Relaxed structures from a DFT study of Co(EtCp)2 adsorbed on Al/Co-terminated CoAl(110)

They can include metastable forms and reference structures, such as a clean host or a free molecule. Learned potentials proposed many of the starting structures, and made any amorphous part.

A slab (Al56C14Co57H18), relaxed in rev-vdW-DF2 with the first 56 atoms held:
145
Lattice="13.9062 0 0 -4.6354 11.472 0 0 0 27.5" pbc="T T F"
Al 0 0 6
Al 6.953 0 6
Co 4.635 0.819 6
Co 11.589 0.819 6
Al 2.318 1.639 6
Al 9.271 1.639 6
Co 0 2.458 6
Co 6.953 2.458 6
Al 4.635 3.278 6
Al 11.589 3.278 6
Co 2.318 4.097 6
Co 9.271 4.097 6
Al 0 4.917 6
Al 6.953 4.917 6
Co -2.318 5.736 6
Co 4.635 5.736 6
Al 2.318 6.555 6
Al 9.271 6.555 6
Co 0 7.375 6
Co 6.953 7.375 6
Al -2.318 8.194 6
Al 4.635 8.194 6
Co 2.318 9.014 6
Co 9.271 9.014 6
Al 0 9.833 6
Al 6.953 9.833 6
Co -2.318 10.653 6
Co 4.635 10.653 6
Al 3.477 0 8.007
Al 10.43 0 8.007
Co 1.159 0.819 8.007
Co 8.112 0.819 8.007
Al 5.794 1.639 8.007
Al 12.747 1.639 8.007
Co 3.477 2.458 8.007
Co 10.43 2.458 8.007
Al 1.159 3.278 8.007
Al 8.112 3.278 8.007
Co -1.159 4.097 8.007
Co 5.794 4.097 8.007
Al 3.477 4.917 8.007
Al 10.43 4.917 8.007
Co 1.159 5.736 8.007
Co 8.112 5.736 8.007
Al -1.159 6.555 8.007
Al 5.794 6.555 8.007
Co 3.477 7.375 8.007
Co 10.43 7.375 8.007
Al 1.159 8.194 8.007
Al 8.112 8.194 8.007
Co -1.159 9.014 8.007
Co 5.794 9.014 8.007
Al -3.477 9.833 8.007
Al 3.477 9.833 8.007
Co 1.159 10.653 8.007
Co 8.112 10.653 8.007
Al 6.956 0 10.012
Co 4.641 0.821 9.994
Co 11.579 0.832 9.998
Al 2.326 1.638 10.007
Co -0.007 2.471 9.996
Co 6.957 2.454 9.987
Al 4.636 3.278 10.019
Al 11.585 3.281 10.04
Co 2.313 4.099 9.99
Co 9.277 4.088 9.998
Al 6.944 4.916 10.004
Co -2.31 5.728 9.999
Co 4.63 5.734 9.994
Al 2.316 6.555 10.011
Al 9.26 6.57 10.009
Co 0.002 7.371 9.989
Co 6.944 7.374 9.993
Al -2.315 8.202 10.004
Al 4.63 8.194 10.02
Co 2.317 9.013 9.993
Co 9.27 9.014 9.991
Al 0.004 9.833 10.022
Al 6.95 9.827 10.006
Co -2.308 10.653 9.994
Co 4.635 10.657 9.99
Al -4.622 11.456 10.005
Al 9.28 1.645 10.057
Al -0.008 4.911 10.055
Co 1.191 0.822 11.93
Co 3.478 2.446 11.941
Co 5.801 4.104 11.939
Co 1.181 5.749 11.947
Co 8.075 5.734 11.927
Co 3.459 7.364 11.942
Co 10.44 7.412 11.927
Co -1.171 9.011 11.942
Co 5.802 9.009 11.94
Co 8.099 10.626 11.927
Co 1.175 10.663 11.942
Co 8.095 0.799 11.951
Al 12.813 1.552 11.985
Al 10.369 5.013 12.017
Al 5.79 1.647 12.133
Co 10.489 2.514 12.124
Al 1.18 3.275 12.084
Al 8.1 3.269 12.069
Co -1.227 4.061 12.104
Al 3.486 4.906 12.133
Al -1.153 6.572 12.084
Al 5.775 6.562 12.137
Al 1.151 8.208 12.135
Al 8.115 8.181 12.134
Al 3.482 9.815 12.133
Al -3.482 9.851 12.137
Al -1.143 11.462 12.138
Al 5.787 11.454 12.082
C 11.939 2.836 13.792
H 12.583 1.979 14.076
C -1.483 4.209 14.214
C 10.505 2.772 14.267
H -0.444 4.467 14.419
H 9.979 1.846 14.495
H 8.295 4.926 14.579
C 10.169 4.027 14.92
C 11.319 4.884 14.87
H 7.775 2.525 15.098
H 7.009 11.283 15.136
H 11.348 5.909 15.239
C 8.816 4.417 15.422
H 8.247 10.058 15.41
H 0.077 0.801 15.476
C 7.954 3.253 15.906
C 7.721 10.898 15.884
Co 11.71 3.26 15.955
H 6.971 3.616 16.235
H 8.93 5.184 16.206
C 13.345 0.5 16.328
H 8.426 2.72 16.745
H 7.142 10.501 16.732
C 12.717 1.719 16.939
H 0.492 3.209 16.861
H 0.138 0.074 17.072
C -0.53 2.978 17.156
H 10.607 1.087 17.393
C 11.377 1.853 17.432
C -1.453 3.881 17.758
C 11.206 3.185 17.922
H -1.259 4.918 18.02
H 10.293 3.604 18.337

A slab (Al56C14Co57H18), relaxed in rev-vdW-DF2 with the first 56 atoms held:
145
Lattice="13.9062 0 0 -4.6354 11.472 0 0 0 27.5" pbc="T T F"
Al 0 0 6
Al 6.953 0 6
Co 4.635 0.819 6
Co 11.589 0.819 6
Al 2.318 1.639 6
Al 9.271 1.639 6
Co 0 2.458 6
Co 6.953 2.458 6
Al 4.635 3.278 6
Al 11.589 3.278 6
Co 2.318 4.097 6
Co 9.271 4.097 6
Al 0 4.917 6
Al 6.953 4.917 6
Co -2.318 5.736 6
Co 4.635 5.736 6
Al 2.318 6.555 6
Al 9.271 6.555 6
Co 0 7.375 6
Co 6.953 7.375 6
Al -2.318 8.194 6
Al 4.635 8.194 6
Co 2.318 9.014 6
Co 9.271 9.014 6
Al 0 9.833 6
Al 6.953 9.833 6
Co -2.318 10.653 6
Co 4.635 10.653 6
Al 3.477 0 8.007
Al 10.43 0 8.007
Co 1.159 0.819 8.007
Co 8.112 0.819 8.007
Al 5.794 1.639 8.007
Al 12.747 1.639 8.007
Co 3.477 2.458 8.007
Co 10.43 2.458 8.007
Al 1.159 3.278 8.007
Al 8.112 3.278 8.007
Co -1.159 4.097 8.007
Co 5.794 4.097 8.007
Al 3.477 4.917 8.007
Al 10.43 4.917 8.007
Co 1.159 5.736 8.007
Co 8.112 5.736 8.007
Al -1.159 6.555 8.007
Al 5.794 6.555 8.007
Co 3.477 7.375 8.007
Co 10.43 7.375 8.007
Al 1.159 8.194 8.007
Al 8.112 8.194 8.007
Co -1.159 9.014 8.007
Co 5.794 9.014 8.007
Al -3.477 9.833 8.007
Al 3.477 9.833 8.007
Co 1.159 10.653 8.007
Co 8.112 10.653 8.007
Al 0.002 -0.001 10.016
Al 6.95 0.001 10.016
Co 4.634 0.82 9.996
Co 11.591 0.821 9.985
Al 2.317 1.638 10.019
Al 9.27 1.641 10.013
Co 0.001 2.459 9.993
Co 6.952 2.459 9.994
Al 4.634 3.278 10.018
Al 11.589 3.28 10.015
Co 2.317 4.097 9.996
Co 9.271 4.099 9.993
Al -0.001 4.917 10.019
Al 6.953 4.917 10.017
Co -2.318 5.737 9.995
Co 4.635 5.736 9.995
Al 2.318 6.555 10.019
Al 9.271 6.556 10.017
Co 0.001 7.375 9.995
Co 6.953 7.374 9.994
Al -2.317 8.194 10.018
Al 4.635 8.192 10.015
Co 2.317 9.014 9.992
Co 9.272 9.013 9.994
Al 0 9.834 10.019
Al 6.954 9.831 10.013
Co -2.317 10.652 9.996
Co 4.633 10.652 9.985
Co 1.157 0.817 11.945
Co 8.111 0.819 11.938
Co 3.475 2.458 11.944
Co 10.431 2.46 11.938
Co -1.163 4.096 11.945
Co 5.794 4.098 11.942
Co 1.159 5.736 11.944
Co 8.112 5.736 11.942
Co 3.48 7.377 11.945
Co 10.429 7.374 11.942
Co -1.157 9.014 11.944
Co 5.793 9.012 11.938
Co 1.161 10.655 11.945
Co 8.113 10.653 11.939
Al 3.476 0 12.134
Al 10.43 0 12.079
Al 5.794 1.64 12.131
Al 12.745 1.64 12.112
Al 1.156 3.277 12.13
Al 8.112 3.278 12.126
Al 3.477 4.918 12.132
Al 10.428 4.916 12.133
Al -1.159 6.555 12.132
Al 5.795 6.556 12.133
Al 1.161 8.195 12.13
Al 8.112 8.194 12.127
Al -3.477 9.832 12.132
Al 3.478 9.833 12.111
H 8.496 0.558 14.524
H 7.686 10.922 14.542
H 10.605 2.185 14.761
H 5.576 9.296 14.778
H 0.311 0.793 15.107
H 1.962 10.69 15.088
C 8.898 0.921 15.474
C 7.277 10.567 15.492
C 10.025 1.788 15.598
C 6.149 9.701 15.616
H -0.778 2.001 15.817
H 3.043 9.489 15.822
C 0.042 1.302 16.046
C 2.222 10.192 16.035
H 1.346 9.605 16.344
H 0.914 1.895 16.356
Co 10.401 0.013 16.543
C 8.43 0.578 16.785
C 7.735 10.923 16.804
C 10.273 1.99 16.993
C 5.892 9.512 17.011
C 13.554 0.306 17.137
C 2.607 11.2 17.117
H 6.392 0.413 17.291
H -4.137 11.096 17.326
H 11.084 2.576 17.42
H 5.078 8.929 17.437
C 9.294 1.243 17.723
C 6.865 10.266 17.741
H 13.367 0.824 18.093
H 2.785 10.693 18.081
H 9.231 1.159 18.806
H 6.921 10.359 18.824

A slab (Al56C14Co57H18), relaxed in rev-vdW-DF2 with the first 56 atoms held:
145
Lattice="13.9062 0 0 -4.6354 11.472 0 0 0 27.5" pbc="T T F"
Al 0 0 6
Al 6.953 0 6
Co 4.635 0.819 6
Co 11.589 0.819 6
Al 2.318 1.639 6
Al 9.271 1.639 6
Co 0 2.458 6
Co 6.953 2.458 6
Al 4.635 3.278 6
Al 11.589 3.278 6
Co 2.318 4.097 6
Co 9.271 4.097 6
Al 0 4.917 6
Al 6.953 4.917 6
Co -2.318 5.736 6
Co 4.635 5.736 6
Al 2.318 6.555 6
Al 9.271 6.555 6
Co 0 7.375 6
Co 6.953 7.375 6
Al -2.318 8.194 6
Al 4.635 8.194 6
Co 2.318 9.014 6
Co 9.271 9.014 6
Al 0 9.833 6
Al 6.953 9.833 6
Co -2.318 10.653 6
Co 4.635 10.653 6
Al 3.477 0 8.007
Al 10.43 0 8.007
Co 1.159 0.819 8.007
Co 8.112 0.819 8.007
Al 5.794 1.639 8.007
Al 12.747 1.639 8.007
Co 3.477 2.458 8.007
Co 10.43 2.458 8.007
Al 1.159 3.278 8.007
Al 8.112 3.278 8.007
Co -1.159 4.097 8.007
Co 5.794 4.097 8.007
Al 3.477 4.917 8.007
Al 10.43 4.917 8.007
Co 1.159 5.736 8.007
Co 8.112 5.736 8.007
Al -1.159 6.555 8.007
Al 5.794 6.555 8.007
Co 3.477 7.375 8.007
Co 10.43 7.375 8.007
Al 1.159 8.194 8.007
Al 8.112 8.194 8.007
Co -1.159 9.014 8.007
Co 5.794 9.014 8.007
Al -3.477 9.833 8.007
Al 3.477 9.833 8.007
Co 1.159 10.653 8.007
Co 8.112 10.653 8.007
Al 13.898 0 10.004
Co 4.643 0.808 10.003
Co 11.583 0.818 9.995
Al 9.267 1.638 10.013
Al 2.305 1.654 10.007
Co -0.01 2.459 9.994
Co 6.954 2.453 9.991
Al 4.639 3.285 10.005
Al 11.584 3.278 10.023
Co 2.317 4.099 9.993
Co 9.27 4.096 9.994
Al -0.003 4.91 10.008
Al 6.958 4.917 10.021
Co -2.318 5.74 9.993
Co 4.644 5.737 9.994
Al 2.329 6.54 10.009
Al 9.273 6.555 10.012
Co -0.013 7.382 9.994
Co 6.958 7.377 9.994
Al -2.311 8.199 10.045
Al 4.644 8.194 10.005
Co 2.315 9.023 9.993
Co 9.276 9.011 9.99
Al 0.006 9.832 10.027
Al 6.953 9.834 10.02
Co -2.309 10.642 10.001
Co 4.631 10.655 9.989
Al 2.307 11.466 10.055
Co 1.122 0.814 11.925
Co 10.412 2.446 11.943
Co 3.49 2.494 11.924
Co -1.15 4.101 11.945
Co 5.786 4.099 11.943
Co 1.148 5.698 11.934
Co 8.128 5.746 11.943
Co 3.512 7.377 11.929
Co 10.417 7.364 11.947
Co 5.787 9.005 11.942
Co 8.118 10.664 11.941
Al 3.415 0.098 12.016
Co 8.125 0.832 11.953
Al 1.222 8.09 11.996
Al 12.73 1.649 12.139
Al 5.801 1.656 12.092
Al 1.163 3.258 12.136
Al 8.105 3.293 12.136
Al 3.475 4.933 12.14
Al 10.436 4.901 12.13
Al -1.158 6.549 12.104
Al 5.811 6.548 12.139
Al 8.102 8.206 12.125
Co -1.076 9.06 12.079
Al -3.488 9.83 12.081
Al 3.488 9.835 12.079
Co 1.079 10.614 12.115
Al 5.801 11.462 12.133
C -0.35 10.113 13.726
H -0.858 9.032 13.755
C 1.064 10.205 14.232
H 1.749 9.362 14.32
H -2.138 11.288 14.547
C -1.058 11.139 14.555
H -1.495 7.218 15.01
H 4.487 2.606 15.143
H 9.953 7.229 15.135
C 1.166 11.359 15.102
C 4.52 0.51 15.232
H -3.409 8.911 15.216
H 6.732 0.255 15.534
H 2.099 1.965 15.452
C 10.511 7.948 15.752
C 4.23 1.824 15.885
C -1.968 7.46 15.982
Co -0.12 10.111 16.003
C 2.777 2.007 16.319
H 0.953 7.534 16.449
H -1.985 6.502 16.533
H 4.92 1.968 16.734
H 9.969 8.077 16.701
C -1.094 8.417 16.733
H 2.639 2.987 16.796
C 0.329 8.305 16.901
H 2.468 1.231 17.035
C -1.499 9.602 17.431
H -2.512 9.996 17.473
C 0.791 9.391 17.704
H 1.822 9.586 17.986
C -0.343 10.202 18.03
H -0.328 11.123 18.607

A slab (Al56C14Co57H18), relaxed in rev-vdW-DF2 with the first 56 atoms held:
145
Lattice="13.9062 0 0 -4.6354 11.472 0 0 0 27.5" pbc="T T F"
Al 0 0 6
Al 6.953 0 6
Co 4.635 0.819 6
Co 11.589 0.819 6
Al 2.318 1.639 6
Al 9.271 1.639 6
Co 0 2.458 6
Co 6.953 2.458 6
Al 4.635 3.278 6
Al 11.589 3.278 6
Co 2.318 4.097 6
Co 9.271 4.097 6
Al 0 4.917 6
Al 6.953 4.917 6
Co -2.318 5.736 6
Co 4.635 5.736 6
Al 2.318 6.555 6
Al 9.271 6.555 6
Co 0 7.375 6
Co 6.953 7.375 6
Al -2.318 8.194 6
Al 4.635 8.194 6
Co 2.318 9.014 6
Co 9.271 9.014 6
Al 0 9.833 6
Al 6.953 9.833 6
Co -2.318 10.653 6
Co 4.635 10.653 6
Al 3.477 0 8.007
Al 10.43 0 8.007
Co 1.159 0.819 8.007
Co 8.112 0.819 8.007
Al 5.794 1.639 8.007
Al 12.747 1.639 8.007
Co 3.477 2.458 8.007
Co 10.43 2.458 8.007
Al 1.159 3.278 8.007
Al 8.112 3.278 8.007
Co -1.159 4.097 8.007
Co 5.794 4.097 8.007
Al 3.477 4.917 8.007
Al 10.43 4.917 8.007
Co 1.159 5.736 8.007
Co 8.112 5.736 8.007
Al -1.159 6.555 8.007
Al 5.794 6.555 8.007
Co 3.477 7.375 8.007
Co 10.43 7.375 8.007
Al 1.159 8.194 8.007
Al 8.112 8.194 8.007
Co -1.159 9.014 8.007
Co 5.794 9.014 8.007
Al -3.477 9.833 8.007
Al 3.477 9.833 8.007
Co 1.159 10.653 8.007
Co 8.112 10.653 8.007
Al 0.001 0 10.019
Al 6.954 0 10.018
Co 4.636 0.818 9.993
Co 11.589 0.819 9.995
Al 2.318 1.636 10.016
Al 9.272 1.639 10.018
Co -0.001 2.458 9.992
Co 6.954 2.458 9.995
Al 4.636 3.276 10.015
Al 11.589 3.278 10.018
Co 2.316 4.097 9.985
Co 9.272 4.097 9.993
Al -0.002 4.917 10.015
Al 6.955 4.916 10.018
Co -2.319 5.736 9.994
Co 4.638 5.737 9.988
Al 2.317 6.558 10.014
Al 9.27 6.556 10.018
Co -0.001 7.376 9.993
Co 6.954 7.376 9.992
Al -2.319 8.195 10.018
Al 4.635 8.196 10.017
Co 2.318 9.015 9.994
Co 9.27 9.014 9.996
Al 0 9.833 10.017
Al 6.953 9.833 10.019
Co -2.318 10.652 9.995
Co 4.635 10.653 9.996
Co 1.162 0.82 11.945
Co 8.112 0.819 11.943
Co 3.476 2.454 11.941
Co 10.433 2.458 11.944
Co -1.158 4.1 11.944
Co 5.793 4.096 11.945
Co 1.158 5.734 11.94
Co 8.112 5.737 11.944
Co 3.478 7.374 11.942
Co 10.426 7.375 11.944
Co -1.158 9.016 11.942
Co 5.791 9.014 11.945
Co 1.159 10.65 11.942
Co 8.113 10.652 11.943
Al 3.477 0 12.135
Al 10.43 0 12.132
Al 5.793 1.634 12.122
Al 12.75 1.638 12.128
Al 1.161 3.273 12.106
Al 8.117 3.277 12.122
Al 3.476 4.914 12.082
Al 10.429 4.917 12.131
Al -1.161 6.559 12.122
Al 5.795 6.559 12.113
Al 1.16 8.194 12.127
Al 8.11 8.194 12.132
Al -3.476 9.833 12.133
Al 3.475 9.832 12.135
H 1.336 5.329 14.423
H 5.505 4.302 14.453
H 3.333 2.779 14.8
H -0.889 4.459 14.809
H 3.586 6.733 14.818
H 7.382 5.677 15.286
C 1.656 5.746 15.384
H 6.531 3.347 15.502
C 5.823 4.198 15.511
C 2.86 6.484 15.594
H -0.064 3.148 15.664
C 3.51 3.045 15.846
C -0.788 3.967 15.79
H 5.873 6.334 15.949
H 12.143 3.524 16.031
C 6.545 5.462 15.967
C 4.645 3.781 16.329
C 0.974 5.605 16.638
Co 2.869 4.786 16.735
H 1.69 2.246 16.89
C 2.64 2.771 16.946
C -0.354 4.952 16.874
H -1.104 5.763 16.942
H 6.954 5.362 16.984
C 2.94 6.806 16.986
H 3.755 7.337 17.472
C 1.785 6.259 17.628
C 4.45 3.972 17.741
H -0.347 4.469 17.866
C 3.222 3.345 18.122
H 5.113 4.526 18.401
H 1.566 6.301 18.694
H 2.791 3.335 19.12
